Relaxed crystal structures

CuTiF6 (P-1), relaxed in r2SCAN:
{"group": "P-1", "cell": {"a": 4.99, "b": 5.098, "c": 5.292, "alpha": 62.46, "beta": 89.75, "gamma": 61.78}, "sites": [["Cu", "1a", 0, 0, 0], ["Ti", "1f", 0.5, 0, 0.5], ["F", "2i", 0.1445, 0.1122, 0.2496], ["F", "2i", 0.2476, 0.1194, 0.7429], ["F", "2i", 0.3985, 0.4529, 0.2724]]}

Na2CuF4 (I4/mmm), relaxed in r2SCAN:
{"group": "I4/mmm", "cell": {"a": 3.891, "c": 11.439}, "sites": [["Na", "4e", 0, 0, 0.3293], ["Cu", "2a", 0, 0, 0], ["F", "4c", 0, 0.5, 0], ["F", "4d", 0, 0.5, 0.25]]}

AgCuF4 (P21/c), relaxed in r2SCAN:
{"group": "P2_1/c", "cell": {"a": 4.902, "b": 5.333, "c": 5.698, "beta": 92.96}, "sites": [["Cu", "2a", 0, 0, 0], ["Ag", "2d", 0.5, 0, 0.5], ["F", "4e", 0.3141, 0.172, 0.1075], ["F", "4e", 0.8386, 0.2944, 0.8644]]}

CuTiF6 (P4/mmm), relaxed in r2SCAN:
{"group": "P4/mmm", "cell": {"a": 3.816, "c": 8.336}, "sites": [["Cu", "1a", 0, 0, 0], ["Ti", "1b", 0, 0, 0.5], ["F", "2f", 0, 0.5, 0], ["F", "2e", 0, 0.5, 0.5], ["F", "2g", 0, 0, 0.2854]]}

TlCuF3 (P4/mmm), relaxed in r2SCAN:
{"group": "P4/mmm", "cell": {"a": 4.057, "c": 8.41}, "sites": [["Tl", "2g", 0, 0, 0.2469], ["Cu", "1c", 0.5, 0.5, 0], ["Cu", "1d", 0.5, 0.5, 0.5], ["F", "2e", 0, 0.5, 0.5], ["F", "2f", 0, 0.5, 0], ["F", "2h", 0.5, 0.5, 0.2301]]}

AgCuF6 (R-3), relaxed in r2SCAN:
{"group": "R-3", "cell": {"a": 5.024, "c": 13.687}, "sites": [["Cu", "3a", 0, 0, 0], ["Ag", "3b", 0, 0, 0.5], ["F", "18f", 0.2929, 0.3153, 0.0793]]}

AgCuF6 (P312), relaxed in r2SCAN:
{"group": "P312", "cell": {"a": 4.851, "c": 4.651}, "sites": [["Cu", "1c", "1/3", "2/3", 0], ["Ag", "1f", "2/3", "1/3", 0.5], ["F", "6l", 0.3342, 0.9819, 0.2365]]}

AgCuF5 (P-1), relaxed in r2SCAN:
{"group": "P-1", "cell": {"a": 5.152, "b": 5.316, "c": 3.766, "alpha": 73.26, "beta": 71.77, "gamma": 93.89}, "sites": [["Cu", "1a", 0, 0, 0], ["Ag", "1e", 0.5, 0.5, 0], ["F", "1b", 0, 0, 0.5], ["F", "2i", 0.3038, 0.8182, 0.9418], ["F", "2i", 0.2487, 0.3294, 0.7593]]}

AgCuF5 (P-1), relaxed in HSE06:
{"group": "P-1", "cell": {"a": 5.224, "b": 5.353, "c": 3.775, "alpha": 74.06, "beta": 72.7, "gamma": 93.72}, "sites": [["Cu", "1a", 0, 0, 0], ["Ag", "1e", 0.5, 0.5, 0], ["F", "1b", 0, 0, 0.5], ["F", "2i", 0.2872, 0.8071, 0.9561], ["F", "2i", 0.2526, 0.3147, 0.7701]]}

AgCuF5 (C2/c), relaxed in r2SCAN:
{"group": "C2/c", "cell": {"a": 7.179, "b": 7.651, "c": 7.411, "beta": 114.8}, "sites": [["Cu", "4a", 0, 0, 0], ["Ag", "4b", 0, 0.5, 0], ["F", "4e", 0, 0.0478, 0.25], ["F", "8f", 0.2884, 0.9666, 0.1225], ["F", "8f", 0.0333, 0.2399, 0.9688]]}

AgCuF5 (P-1), relaxed in r2SCAN:
{"group": "P-1", "cell": {"a": 4.751, "b": 5.648, "c": 4.009, "alpha": 77.42, "beta": 74.7, "gamma": 95.43}, "sites": [["Ag", "1a", 0, 0, 0], ["Cu", "1e", 0.5, 0.5, 0], ["F", "1b", 0, 0, 0.5], ["F", "2i", 0.381, 0.7869, 0.9218], ["F", "2i", 0.248, 0.3806, 0.7953]]}
